Relaxed crystal structures

PbCu2CdTe3Se (Cm), relaxed in r2SCAN+rVV10:
{"group": "Cm", "cell": {"a": 8.725, "b": 8.71, "c": 7.512, "beta": 125.39}, "sites": [["Cu", "4b", 0, 0.2374, 0], ["Cd", "2a", 0.4818, 0, 0.4771], ["Pb", "2a", 0.0071, 0, 0.4844], ["Te", "2a", 0.5988, 0, 0.1968], ["Te", "4b", 0.1408, 0.2578, 0.7819], ["Se", "2a", 0.1092, 0, 0.2012]]}

Ag2CdSnTe3Se (Cm), relaxed in r2SCAN+rVV10:
{"group": "Cm", "cell": {"a": 8.86, "b": 8.979, "c": 7.741, "beta": 124.43}, "sites": [["Ag", "4b", 0, 0.2352, 0], ["Cd", "2a", 0.4947, 0, 0.4777], ["Sn", "2a", 0.0103, 0, 0.4832], ["Te", "2a", 0.6293, 0, 0.22], ["Te", "4b", 0.1248, 0.2469, 0.743], ["Se", "2a", 0.1262, 0, 0.243]]}
